Relaxed structures: In0.9375Ga0.0625As/Al0.25Ga0.75Sb on InAs(001)

Each layer is strained to the substrate's lattice, and an alloy is one quasirandom cell.

A superlattice of the two layers (Al7As24Ga18In23Sb24), relaxed in r2SCAN:
96
Lattice="8.6069 0 0 0 8.6069 0 0 0 36.5759" pbc="T T T"
In 4.307 0.005 0.743
In 8.603 0.005 0.741
In 4.307 4.299 0.748
In 8.603 4.299 0.741
As 2.151 0.013 2.264
As 6.456 0.006 2.261
As 2.15 4.29 2.267
As 6.457 4.298 2.263
In 2.152 2.151 3.818
In 6.456 2.151 3.791
In 2.152 6.456 3.769
In 6.456 6.456 3.771
As 4.323 2.152 5.33
As 8.589 2.152 5.331
As 0 6.456 5.282
As 4.305 6.456 5.28
In 4.328 4.326 6.825
In 8.584 4.326 6.826
In 4.328 8.584 6.826
In 8.584 8.584 6.827
As 2.153 0 8.301
As 2.153 4.304 8.301
As 6.456 4.405 8.392
As 6.456 8.506 8.392
In 2.153 2.152 9.808
In 6.456 2.152 9.808
In 2.153 6.455 9.807
Ga 6.456 6.455 9.808
As 4.405 6.456 11.222
As 8.508 6.456 11.222
As 0 2.152 11.315
As 4.305 2.151 11.315
In 4.326 4.329 12.788
In 8.586 4.329 12.789
In 4.326 8.582 12.791
In 8.586 8.582 12.79
As 2.153 4.326 14.286
As 6.455 4.308 14.33
As 2.152 8.585 14.289
As 6.456 8.603 14.333
In 2.154 2.154 15.795
In 6.454 2.154 15.836
In 2.154 6.453 15.835
In 6.454 6.453 15.847
As 0.009 2.157 17.354
As 4.295 2.151 17.356
As 0.002 6.451 17.373
As 4.303 6.456 17.374
Al 0.001 0.005 18.647
Ga 4.305 0.004 18.685
Ga 0 4.3 18.682
Ga 4.304 4.3 18.679
Sb 2.148 0.002 20.201
Sb 6.46 0.005 20.21
Sb 2.153 4.302 20.205
Sb 6.454 4.299 20.214
Al 2.153 2.149 21.746
Ga 6.452 2.15 21.749
Al 2.152 6.458 21.742
Ga 6.452 6.457 21.738
Sb 4.31 2.152 23.29
Sb 8.598 2.151 23.289
Sb 4.314 6.455 23.282
Sb 8.594 6.456 23.281
Ga 4.311 4.307 24.814
Ga 8.598 4.307 24.816
Ga 4.311 8.603 24.818
Ga 8.598 8.603 24.818
Sb 2.154 4.311 26.337
Sb 2.151 8.598 26.342
Sb 6.454 -0.001 26.359
Sb 6.452 4.303 26.353
Al 2.152 2.154 27.882
Ga 6.451 2.155 27.886
Ga 2.154 6.451 27.881
Ga 6.452 6.451 27.884
Sb 4.311 2.151 29.428
Sb 8.596 2.159 29.419
Sb 8.604 6.447 29.411
Sb 4.305 6.455 29.419
Ga 4.309 4.306 30.956
Ga 8.6 4.306 30.954
Ga 4.311 8.604 30.958
Al 8.601 8.604 30.956
Sb 2.159 -0.001 32.486
Sb 2.151 4.304 32.479
Sb 6.454 4.307 32.498
Sb 6.447 8.602 32.508
Al 2.154 2.154 34.031
Ga 6.45 2.154 34.036
Al 2.154 6.453 34.034
Ga 6.45 6.452 34.044
Sb 4.308 2.155 35.56
Sb 8.6 2.152 35.553
Sb 4.306 6.451 35.569
Sb 8.602 6.455 35.562
